Relaxed structures from a DFT study of an O vacancy near the interface of amorphous Al2O3 on amorphous InGaZn4O7

They can include metastable forms and reference structures, such as a clean host or a free molecule. Learned potentials proposed many of the starting structures, and made any amorphous part.

A periodic cell (Al52Ga11In11O154Zn44, charge +2), relaxed in r2SCAN:
272
Lattice="11 0 0 0 11 0 0 0 25.5228" pbc="T T T"
O 2.199 0.454 -0.001
Al 3.646 1.466 0.126
Zn 0.557 1.427 0.245
O 8.597 7.735 0.247
Zn 2.264 6.971 0.302
Al 10.634 4.657 0.351
Zn 5.068 8.667 0.451
Ga 6.641 0.489 0.578
O 5.726 4.346 0.606
Zn 10.509 7.911 0.633
O 7.013 9.726 0.665
O 3.191 8.897 0.783
In 7.45 5.56 0.912
O 3.027 5.642 1.384
O 5.988 7.219 1.359
Zn 8.653 2.171 1.569
O 3.975 1.949 1.765
O 10.486 1.538 1.873
O 10.872 4.513 2.126
O 0.885 7.595 2.114
O 6.854 1.338 2.17
In 7.747 8.375 2.176
O 7.895 3.799 2.27
In 5.737 3.22 2.436
Zn 4.501 6.481 2.39
Zn 1.428 5.676 2.566
O 8.464 6.451 2.597
Zn 2.412 8.894 2.67
Zn 10.787 10.849 2.825
O 9.591 9.295 2.964
O 1.727 10.68 3.015
Ga 3.076 0.972 3.102
Zn 0.375 2.813 3.185
O 4.884 4.924 3.459
O 3.844 7.908 3.618
Zn 10.623 7.734 3.659
O 6.996 9.553 3.69
O 2.188 2.451 3.846
In 8.989 4.796 3.76
O 4.445 10.98 3.815
Zn 6.356 0.576 3.889
O 1.991 5.482 4.447
O 5.478 2.491 4.479
Zn 5.278 8.972 4.479
Ga 8.693 9.999 4.615
O 10.323 0.15 4.791
O 10.283 3.368 4.76
In 3.444 3.86 4.757
Zn 5.757 5.803 4.945
O 1.019 8.396 4.915
O 10.016 6.32 5.013
Zn 2.685 7.293 5.099
Zn 1.052 10.343 5.323
O 7.715 0.422 5.368
O 7.605 5.052 5.382
O 6.41 7.438 5.623
Zn 4.387 0.62 5.685
In 0.442 4.856 5.772
O 9.007 8.639 5.811
Zn 9.484 1.573 5.917
Ga 8.178 6.892 5.962
O 2.533 0.312 6.163
In 6.494 3.274 6.235
O 4.688 4.666 6.179
O 5.051 9.797 6.233
O 1.915 3.613 6.67
In 10.816 7.976 6.683
O 3.351 7.724 6.846
Zn 6.686 10.797 6.922
Zn 1.583 1.687 7.007
O 5.487 1.469 7.093
O 8.256 2.473 7.138
Zn 5.443 8.18 7.286
Zn 2.985 9.637 7.34
O 0.651 6.18 7.448
O 0.876 9.572 7.418
O 10.776 1.511 7.577
O 8.84 6.925 7.761
Zn 4.735 5.108 8.055
Zn 2.438 6.813 8.236
O 6.297 4.021 8.279
O 6.797 9.572 8.406
Zn 9.749 2.886 8.518
Ga 2.028 3.855 8.534
Zn 4.277 1.197 8.581
O 5.653 6.754 8.563
Zn 0.125 10.874 8.623
Zn 7.034 2.3 8.773
O 2.629 2.149 8.924
Zn 7.341 5.625 8.883
Zn 10.29 5.733 8.941
O 3.912 10.313 8.935
O 3.156 5.135 9.176
In 8.397 8.516 9.208
O 8.842 4.48 9.332
O 0.44 4.012 9.409
O 9.596 10.152 9.667
O 2.402 7.744 9.86
O 5.728 1.378 9.95
O 8.61 2.04 10.046
Zn 5.726 10.221 10.046
O 10.464 7.161 10.242
O 1.209 10.987 10.254
O 7.565 7.065 10.447
Zn 5.563 7.294 10.407
In 2.883 9.624 10.68
Ga 8.616 0.371 10.784
In 2.173 1.713 10.983
Ga 1.108 7.273 11.04
Ga 8.455 3.679 11.072
Zn 3.486 5.125 11.215
O 6.636 3.91 11.343
O 4.798 8.855 11.26
O 7.261 10.284 11.255
Ga 5.449 2.482 11.369
Zn 0.448 4.399 11.358
Zn 10.844 10.011 11.399
O 3.756 3.207 11.633
Zn 9.027 6.915 11.729
O 3.478 0.324 11.84
O 9.645 4.927 11.821
O 4.96 6.137 11.938
O 1.721 5.779 12.041
O 1.222 8.816 12.04
O 9.785 0.406 12.195
O 0.757 2.669 12.175
Zn 6.492 5.311 12.749
O 9.422 8.602 12.657
O 8.463 2.634 12.832
Zn 4.732 7.824 12.956
Zn 7.792 9.565 12.951
O 5.65 1.613 13.101
Ga 10.195 1.988 13.114
Al 4.145 0.532 13.422
O 8.025 6.179 13.611
Zn 0.043 8.543 13.659
Zn 9.688 5.233 13.763
Zn 4.265 3.298 13.905
O 3.024 7.507 13.877
Ga 7.1 2.455 14.038
Al 1.987 6.069 13.994
Zn 1.591 2.638 14.148
O 6.371 8.252 14.086
O 2.677 4.42 14.231
O 0.215 6.621 14.21
O 6.146 4.073 14.319
O 4.263 9.952 14.306
O 0.221 1.213 14.391
O 3.247 1.642 14.371
O 10.477 3.659 14.39
O 7.225 10.635 14.518
O 1.258 9.579 14.82
Al 2.881 8.903 14.917
Al 7.631 7.269 14.952
Al 5.853 9.69 15.142
Al 0.376 10.945 15.501
O 7.772 1.919 15.685
Al 8.195 0.231 15.826
O 9.145 7.73 15.812
O 9.712 10.37 15.876
Al 5.842 4.722 16.043
O 4.345 5.707 15.965
O 1.806 6.046 16.012
Al 0.102 6.701 16.036
Al 10.686 3.714 16.107
Al 2.942 4.434 16.103
O 1.449 3.24 16.247
O 4.529 3.249 16.151
O 6.944 6.291 16.27
O 5.291 0.089 16.528
O 10.042 5.358 16.581
O 3.185 8.432 16.588
O 6.606 8.894 16.587
Al 9.712 8.95 16.932
O 0.87 0.459 17.034
Al 4.707 1.714 16.983
O 7.249 4.063 17.109
O 0.307 8.188 17.084
O 9.785 2.776 17.24
Al 3.434 6.546 17.31
Al 1.545 1.944 17.469
Al 7.879 2.406 17.524
Al 8.416 5.364 17.464
O 7.79 0.177 17.617
Al 6.426 7.49 17.748
Al 1.89 8.691 17.802
Al 6.239 10.26 17.776
O 3.217 1.471 17.938
O 3.05 4.755 17.895
O 5.989 2.15 18.193
O 4.998 6.612 18.318
O 7.763 6.636 18.621
O 2.393 7.241 18.626
O 9.308 9.366 18.626
O 1.011 2.917 18.858
O 5.888 8.963 18.882
O 2.088 10.038 18.894
Al 10.111 3.058 19.095
O 9.121 4.582 19.062
O 8.688 1.941 19.157
Al 8.871 0.167 19.271
Al 3.131 0.391 19.349
Al 2.335 4.146 19.327
Al 5.477 3.106 19.543
O 4.774 10.999 19.836
O 3.744 3.103 20.045
Al 5.09 6.123 19.991
Al 9.823 8.36 19.989
O 6.221 4.689 20.102
O 1.122 5.262 20.095
Al 8.179 5.629 20.112
O 0.555 8.363 20.179
O 10.51 0.2 20.267
Al 1.974 6.984 20.322
Al 4.863 9.042 20.346
Al 1.012 10.092 20.439
O 7.584 10.956 20.528
O 3.529 5.768 20.655
O 9.326 6.83 20.709
O 2.12 0.53 20.813
O 5.765 7.436 20.938
O 10.559 2.979 20.961
O 3.179 8.589 20.964
Al 5.999 0.515 21.12
O 5.972 2.357 21.101
O 9.106 9.124 21.434
Al 0.566 4.332 21.454
Al 10.793 1.368 21.706
Al 3.891 2.844 21.845
O 7.919 5.183 21.895
O 5.462 9.755 21.887
Al 6.527 3.949 21.959
O 2.23 3.752 22.108
O 1.814 6.755 22.145
Al 8.334 10.548 22.135
Al 8.937 7.554 22.282
O 0.765 10.145 22.418
O 4.001 1.177 22.535
O 4.823 4.256 22.527
Al 3.388 5.551 22.504
Al 2.295 0.38 22.592
O 9.295 1.03 22.595
Al 5.785 7.952 22.673
Al 2.874 8.235 22.725
O 6.769 0.485 22.919
O 10.686 4.966 22.872
O 1.092 1.678 23.041
O 4.257 7.104 23.102
O 7.683 3.249 23.199
O 7.458 7.567 23.223
Al 8.934 4.558 23.3
O 10.379 7.657 23.286
O 3.2 9.988 23.506
Al 5.035 10.665 23.489
Al 7.979 1.611 23.642
Al 0.757 6.489 23.628
Al 10.595 9.418 23.617
O 8.807 9.825 23.79
Al 1.768 3.369 23.892
O 2.394 5.212 24.061
O 1.864 8.01 24.223
O 5.783 9.065 24.18
O 3.252 2.859 24.705
Al 7.639 8.794 24.684
O 5.057 0.54 25.1
O 0.463 3.28 25.123
O 8.996 4.77 25.081
Al 2.098 9.682 25.104
O 8.065 1.416 25.344
O 0.259 9.669 25.252
O 0.318 6.2 25.372
Zn 3.907 4.53 25.515

A periodic cell (Al52Ga11In11O154Zn44, charge +1, net moment 1 μB), relaxed in r2SCAN:
272
Lattice="11 0 0 0 11 0 0 0 25.5228" pbc="T T T"
O 2.198 0.471 0.032
Al 3.631 1.513 0.166
O 8.51 7.706 0.154
Zn 0.528 1.384 0.26
Zn 2.253 7.03 0.384
Al 10.818 4.573 0.464
Zn 10.491 7.872 0.518
Zn 5.031 8.628 0.484
Ga 6.622 0.523 0.594
O 7.032 9.767 0.7
In 7.567 5.702 0.783
O 3.155 8.918 0.806
O 3.15 5.642 1.319
O 6.012 7.225 1.444
Zn 8.606 2.332 1.451
O 10.401 1.569 1.847
O 3.996 1.976 1.815
O 0.924 7.555 2.082
O 6.885 1.345 2.215
O 7.648 3.924 2.164
O 10.993 4.472 2.217
In 7.775 8.385 2.17
Zn 4.52 6.486 2.449
O 8.687 6.492 2.512
Zn 1.546 5.654 2.584
In 5.694 3.093 2.664
Zn 2.377 8.894 2.693
Zn 10.737 10.886 2.814
O 9.591 9.294 2.977
O 1.692 10.684 3.036
Ga 3.068 0.947 3.133
Zn 0.359 2.756 3.225
O 4.854 4.859 3.45
Zn 10.594 7.654 3.571
O 3.821 7.89 3.637
In 8.937 4.788 3.71
O 7.013 9.47 3.736
Zn 6.397 0.402 3.847
O 4.465 10.933 3.766
O 2.168 2.412 3.874
O 1.978 5.467 4.484
Zn 5.26 8.925 4.505
O 5.33 2.422 4.638
O 10.202 3.349 4.744
Ga 8.733 9.972 4.654
O 10.331 0.145 4.796
O 1 8.379 4.846
In 3.378 3.826 4.854
Zn 5.724 5.782 4.955
O 9.953 6.321 5.026
Zn 2.658 7.274 5.116
O 7.559 5.007 5.327
Zn 1.089 10.343 5.269
O 7.714 0.399 5.357
O 6.407 7.409 5.632
Zn 4.45 0.672 5.659
In 0.377 4.835 5.775
Zn 9.477 1.585 5.897
O 8.991 8.652 5.908
Ga 8.179 6.87 5.97
O 2.582 0.328 6.114
O 4.676 4.679 6.204
O 5.048 9.805 6.228
In 6.49 3.272 6.283
In 10.851 7.985 6.632
O 1.892 3.595 6.662
O 3.357 7.718 6.842
Zn 6.705 10.773 6.928
Zn 1.583 1.65 6.993
O 8.26 2.465 7.143
O 5.548 1.439 7.167
Zn 5.45 8.173 7.297
Zn 3.028 9.652 7.291
O 0.632 6.187 7.438
O 0.916 9.585 7.361
O 10.778 1.494 7.565
O 8.768 6.836 7.778
Zn 4.729 5.1 8.083
Zn 2.431 6.799 8.221
O 6.285 4.001 8.312
O 6.792 9.534 8.403
Zn 9.747 2.867 8.512
Ga 2.02 3.83 8.528
Zn 4.277 1.17 8.593
O 5.637 6.744 8.573
Zn 0.125 10.845 8.588
Zn 7.017 2.256 8.778
O 2.628 2.126 8.914
Zn 7.343 5.604 8.882
Zn 10.274 5.71 8.927
O 3.916 10.284 8.927
O 3.137 5.116 9.18
In 8.399 8.47 9.185
O 8.839 4.446 9.344
O 0.435 3.993 9.402
O 9.598 10.114 9.637
O 2.378 7.719 9.849
O 5.722 1.334 9.975
O 8.606 2.005 10.04
Zn 5.723 10.188 10.044
O 10.443 7.134 10.243
O 1.208 10.959 10.224
Zn 5.566 7.268 10.418
O 7.558 7.041 10.452
In 2.876 9.592 10.657
Ga 8.614 0.331 10.753
In 2.171 1.681 10.971
Ga 1.091 7.243 11.031
Ga 8.451 3.64 11.072
Zn 3.484 5.094 11.21
O 7.263 10.251 11.242
O 6.634 3.869 11.339
O 4.786 8.828 11.254
Ga 5.454 2.44 11.386
Zn 0.441 4.359 11.353
Zn 10.849 9.986 11.361
O 3.76 3.174 11.627
Zn 9.013 6.892 11.734
O 3.464 0.284 11.829
O 9.641 4.884 11.82
O 4.955 6.103 11.945
O 1.714 5.751 12.026
O 1.21 8.792 12.025
O 9.778 0.359 12.17
O 0.738 2.615 12.156
Zn 6.49 5.261 12.741
O 9.403 8.573 12.681
O 8.442 2.58 12.853
Zn 4.729 7.801 12.947
Zn 7.798 9.581 12.952
O 5.645 1.551 13.11
Ga 10.174 1.932 13.105
Al 4.119 0.51 13.413
O 8.024 6.153 13.58
Zn 0.039 8.55 13.646
Zn 9.697 5.209 13.751
Zn 4.249 3.269 13.878
O 3.016 7.501 13.854
Al 1.988 6.052 13.968
O 6.373 8.277 14.035
Ga 7.093 2.371 14.076
Zn 1.555 2.606 14.123
O 2.674 4.401 14.199
O 0.21 6.618 14.168
O 3.207 1.639 14.314
O 10.502 3.624 14.349
O 6.135 4.009 14.291
O 4.245 9.951 14.322
O 0.169 1.163 14.405
O 7.245 10.632 14.544
O 1.243 9.555 14.833
Al 7.618 7.278 14.886
Al 2.872 8.883 14.915
Al 5.843 9.703 15.127
Al 0.352 10.913 15.537
O 7.769 1.86 15.745
O 9.092 7.707 15.829
Al 8.166 0.164 15.924
O 4.331 5.686 15.928
Al 5.825 4.696 15.993
O 1.803 6.026 15.96
Al 0.124 6.684 15.986
O 9.706 10.331 15.986
Al 10.713 3.672 16.064
Al 2.936 4.414 16.068
O 1.466 3.212 16.219
O 4.536 3.229 16.151
O 6.893 6.28 16.159
O 10.062 5.33 16.467
O 5.294 0.132 16.564
O 3.181 8.391 16.578
O 6.509 8.884 16.559
O 0.927 0.463 17.024
O 7.293 4.081 16.993
Al 9.679 8.875 17.01
Al 4.773 1.761 17.079
O 0.292 8.131 17.07
O 9.818 2.759 17.214
Al 8.429 5.409 17.255
Al 3.446 6.497 17.309
Al 1.593 1.945 17.471
Al 7.917 2.46 17.525
O 7.752 0.035 17.694
Al 6.382 7.46 17.663
O 3.01 4.745 17.848
Al 1.874 8.625 17.781
Al 6.142 10.222 17.835
O 3.253 1.48 17.98
O 6.085 2.244 18.237
O 5.022 6.514 18.299
O 7.838 6.688 18.41
O 2.407 7.199 18.617
O 9.319 9.265 18.724
O 1.052 2.911 18.855
O 9.13 4.564 18.94
O 5.859 8.836 18.856
O 2.057 9.973 18.863
O 8.736 1.88 19.126
Al 10.146 3.044 19.064
Al 8.876 0.089 19.285
Al 3.141 0.3 19.299
Al 2.408 4.139 19.332
Al 5.67 3.163 19.673
O 4.83 10.884 19.666
Al 8.064 5.61 19.814
O 3.883 3.248 20.035
O 6.419 4.813 20.035
Al 5.129 6.108 20.01
O 1.155 5.22 20.111
Al 9.776 8.258 20.13
O 0.522 8.249 20.174
O 10.541 0.153 20.274
Al 1.966 6.954 20.315
Al 4.815 8.984 20.307
Al 1.03 10.001 20.45
O 3.55 5.788 20.65
O 7.616 10.798 20.561
O 2.196 0.439 20.786
O 9.029 6.733 20.755
O 10.56 2.978 20.923
O 3.118 8.576 20.937
O 5.715 7.458 20.965
Al 6.017 0.405 21.07
O 5.821 2.165 21.107
Al 0.651 4.247 21.463
O 9.292 9.033 21.643
Al 10.737 1.366 21.665
Al 4.155 2.811 21.813
O 5.317 9.802 21.861
O 2.326 3.721 22.104
O 1.795 6.739 22.14
Al 8.347 10.437 22.198
O 0.834 10.007 22.382
O 9.242 1.02 22.529
Al 3.376 5.564 22.471
Al 8.781 7.258 22.451
Al 2.277 0.375 22.564
O 3.942 1.2 22.642
O 4.883 4.339 22.594
Al 5.668 8.105 22.679
Al 2.794 8.257 22.715
O 6.748 0.418 22.926
O 10.811 4.839 22.931
O 7.981 5.644 22.93
O 1.046 1.643 22.977
O 4.212 7.147 23.095
O 7.359 8.027 23.111
O 7.786 3.298 23.245
Al 6.496 4.58 23.357
O 10.322 7.498 23.363
Al 10.547 9.308 23.497
O 3.146 9.997 23.526
Al 4.957 10.75 23.512
Al 7.935 1.602 23.572
Al 9.15 4.476 23.551
Al 0.807 6.429 23.664
Al 1.865 3.366 23.879
O 8.861 9.931 23.905
O 2.41 5.219 24.037
O 1.857 7.967 24.241
O 5.64 9.164 24.249
Al 7.593 8.934 24.675
O 3.353 2.934 24.756
O 6.008 4.924 25.024
O 5.045 0.611 25.138
Al 2.07 9.686 25.088
O 0.619 3.234 25.164
O 0.241 9.619 25.175
O 7.966 1.492 25.302
O 9.171 4.529 25.321
Zn 4.019 4.714 25.321
O 0.361 6.142 25.416

A periodic cell (Al52Ga11In11O154Zn44, charge +2), relaxed in r2SCAN:
272
Lattice="11 0 0 0 11 0 0 0 25.5228" pbc="T T T"
O 2.273 0.544 0.108
Al 3.705 1.546 0.21
Zn 2.52 7.001 0.157
Zn 4.377 4.626 0.268
O 8.844 7.851 0.319
Zn 5.158 8.636 0.33
Al 10.935 4.648 0.433
Ga 6.638 0.544 0.464
O 7.014 9.745 0.486
Zn 10.791 7.969 0.56
O 3.255 8.921 0.776
In 7.7 5.623 0.923
O 3.253 5.733 1.345
O 6.12 7.242 1.349
Zn 8.717 2.251 1.396
O 10.54 1.575 1.676
O 4.158 1.977 1.855
O 6.967 1.253 2.147
In 7.844 8.403 2.149
O 0.102 4.539 2.185
O 0.979 7.619 2.152
O 7.85 3.81 2.27
Zn 4.661 6.577 2.465
Zn 1.614 5.768 2.565
O 8.599 6.471 2.623
Zn 2.491 8.921 2.631
In 5.877 3.037 2.687
Zn 10.837 10.945 2.738
O 9.659 9.352 2.943
Ga 3.142 0.96 3.124
Zn 0.446 2.784 3.1
O 1.773 10.684 3.069
O 5.019 4.863 3.348
Zn 10.669 7.746 3.646
O 3.897 7.913 3.647
O 7.061 9.472 3.686
Zn 6.435 0.378 3.814
O 2.243 2.447 3.817
In 9.041 4.78 3.779
O 4.514 10.95 3.802
O 2.092 5.495 4.452
Zn 5.347 8.918 4.531
O 5.396 2.451 4.641
Ga 8.806 10.019 4.603
O 10.388 0.203 4.741
O 10.342 3.353 4.709
In 3.468 3.838 4.789
Zn 5.822 5.775 4.915
O 1.05 8.393 4.929
O 10.052 6.307 5.013
Zn 2.719 7.317 5.126
Zn 1.126 10.362 5.245
O 7.753 0.402 5.327
O 7.64 5.02 5.369
O 6.45 7.411 5.629
Zn 4.481 0.638 5.693
In 0.497 4.862 5.744
O 9.069 8.64 5.782
Zn 9.54 1.606 5.891
Ga 8.228 6.899 5.965
O 2.604 0.329 6.135
O 4.723 4.719 6.149
O 5.127 9.808 6.23
In 6.527 3.279 6.295
O 1.952 3.607 6.652
In 10.86 7.992 6.701
O 3.382 7.754 6.866
Zn 6.765 10.788 6.931
Zn 1.618 1.662 7.015
O 8.285 2.458 7.127
O 5.569 1.443 7.178
Zn 5.475 8.199 7.321
Zn 2.981 9.659 7.341
O 0.674 6.175 7.437
O 0.895 9.618 7.393
O 10.799 1.535 7.559
O 8.871 6.937 7.755
Zn 4.729 5.119 8.045
Zn 2.457 6.814 8.237
O 6.278 4.011 8.296
O 6.823 9.547 8.41
Zn 9.737 2.882 8.523
Ga 2.018 3.849 8.531
Zn 4.276 1.183 8.604
O 5.639 6.752 8.577
Zn 0.109 10.892 8.607
Zn 6.994 2.27 8.796
O 2.62 2.139 8.908
Zn 7.315 5.618 8.927
Zn 10.271 5.726 8.928
O 3.912 10.296 8.938
O 3.149 5.132 9.162
O 8.82 4.471 9.331
In 8.417 8.496 9.252
O 0.426 4.015 9.399
O 9.59 10.165 9.651
O 2.331 7.755 9.845
O 5.7 1.349 9.996
O 8.579 2.029 10.037
Zn 5.709 10.198 10.053
O 10.395 7.169 10.23
O 1.198 10.996 10.232
Zn 5.532 7.289 10.434
O 7.527 7.044 10.451
In 2.853 9.617 10.679
Ga 8.584 0.359 10.776
In 2.147 1.712 10.991
Ga 1.042 7.279 11.029
Ga 8.402 3.659 11.081
Zn 3.436 5.114 11.225
O 7.251 10.244 11.239
O 6.577 3.896 11.32
O 4.755 8.848 11.271
Ga 5.398 2.455 11.406
Zn 0.393 4.375 11.367
Zn 10.838 10.047 11.387
O 3.701 3.193 11.596
O 9.589 4.91 11.819
Zn 8.968 6.912 11.76
O 3.427 0.3 11.859
O 1.661 5.78 12.017
O 4.888 6.148 11.951
O 1.171 8.82 12.028
O 9.747 0.396 12.187
O 0.691 2.635 12.168
Zn 6.415 5.287 12.732
O 9.344 8.605 12.672
O 8.371 2.587 12.83
Zn 4.624 7.839 12.987
Zn 7.729 9.597 12.986
O 5.561 1.592 13.141
Ga 10.116 1.964 13.138
Al 4.033 0.501 13.468
O 7.943 6.182 13.578
Zn 10.977 8.575 13.645
Zn 9.618 5.239 13.761
Zn 4.202 3.264 13.937
O 2.938 7.516 13.929
Al 1.912 6.065 13.976
Ga 7.03 2.422 14.074
Zn 1.496 2.628 14.131
O 6.279 8.311 14.067
O 2.638 4.428 14.192
O 0.129 6.639 14.152
O 3.128 1.649 14.345
O 10.405 3.632 14.333
O 6.087 4.067 14.295
O 0.106 1.18 14.442
O 4.124 9.942 14.399
O 7.15 10.651 14.556
Al 7.514 7.297 14.885
O 1.145 9.544 14.871
Al 2.762 8.849 15.069
Al 5.744 9.747 15.171
Al 0.254 10.905 15.56
O 7.702 1.91 15.726
O 8.965 7.74 15.822
Al 8.057 0.205 15.938
O 1.686 5.977 15.945
Al 5.759 4.746 16.006
O 4.267 5.749 16.01
Al 0.049 6.685 15.975
O 9.592 10.356 15.996
O 4.474 3.289 16.113
Al 10.614 3.687 16.052
Al 2.854 4.468 16.071
O 1.371 3.23 16.2
O 6.802 6.339 16.2
O 9.955 5.347 16.418
O 5.211 0.219 16.535
O 6.339 8.95 16.634
O 2.97 8.309 16.742
O 7.249 4.137 16.987
Al 9.572 8.888 17.002
O 0.813 0.427 17.07
Al 4.707 1.841 17.071
O 0.16 8.086 17.094
O 9.739 2.771 17.22
Al 8.35 5.486 17.235
Al 1.469 1.932 17.413
Al 3.398 6.527 17.409
Al 7.834 2.498 17.516
O 7.613 0.164 17.701
Al 6.311 7.523 17.725
O 2.953 4.729 17.861
Al 5.975 10.321 17.904
O 3.153 1.621 17.954
Al 1.628 8.515 18.09
O 6.003 2.389 18.225
O 7.785 6.734 18.439
O 4.975 6.554 18.455
O 9.126 9.349 18.677
O 0.939 2.874 18.82
O 2.351 7.075 18.777
O 9.159 4.645 18.942
O 2.159 10.017 18.858
O 5.838 8.879 18.954
Al 10.074 3.081 19.07
Al 8.767 0.156 19.243
Al 3.174 0.378 19.223
O 8.633 1.963 19.157
Al 2.347 3.941 19.247
O 4.925 0.111 19.344
Al 5.655 3.247 19.706
O 0.413 8.537 19.747
Al 8.117 5.676 19.834
O 3.856 3.331 20.099
O 6.468 4.872 20.136
Al 9.708 8.4 20.076
O 10.466 0.259 20.23
Al 5.238 6.181 20.153
O 1.423 5.045 20.294
Al 0.951 10.183 20.269
Al 4.872 8.947 20.432
Al 2.223 6.714 20.469
O 7.585 10.812 20.556
O 2.212 0.564 20.728
Al 5.99 0.47 20.835
O 9.02 6.848 20.782
O 10.541 3.037 20.949
O 3.24 8.463 20.962
O 5.792 2.177 21.091
O 3.77 5.879 21.053
O 5.823 7.551 21.154
Al 10.527 1.418 21.641
Al 0.731 4.145 21.611
O 9.285 9.136 21.649
O 5.159 10.148 21.67
Al 4.132 2.784 21.846
O 1.474 7.038 22.003
O 0.9 9.752 22.126
O 2.239 3.393 22.339
Al 8.246 10.509 22.256
O 9 1.173 22.397
Al 2.241 0.574 22.505
Al 8.822 7.42 22.478
Al 2.299 8.636 22.463
O 3.87 1.311 22.763
O 4.957 4.066 22.768
Al 3.918 5.513 22.763
O 10.823 4.955 22.936
Al 5.843 7.902 22.915
O 0.676 1.231 23.032
O 6.723 0.387 23.053
O 8.013 5.887 23.11
O 7.773 3.506 23.247
O 7.491 8.359 23.278
Al 10.662 9.42 23.427
O 2.96 10.183 23.418
Al 4.88 10.776 23.389
Al 7.779 1.777 23.496
Al 6.456 4.816 23.534
O 5.301 6.349 23.502
O 10.316 7.636 23.453
Al 9.157 4.624 23.572
Al 0.804 6.541 23.575
O 2.564 5.426 23.902
O 9.119 10.167 23.923
O 5.116 9.05 23.991
Al 2.136 3.693 24.095
O 2.041 8.011 24.134
Al 8.11 9.055 24.794
O 3.491 3.11 25.013
O 5.017 0.553 25.117
O 0.75 3.333 25.106
O 0.421 9.69 25.091
Al 2.228 9.776 25.064
O 7.944 1.599 25.235
O 6.226 4.625 25.337
O 9.278 4.623 25.348
Zn 0.519 1.357 25.352
O 0.559 6.197 25.374
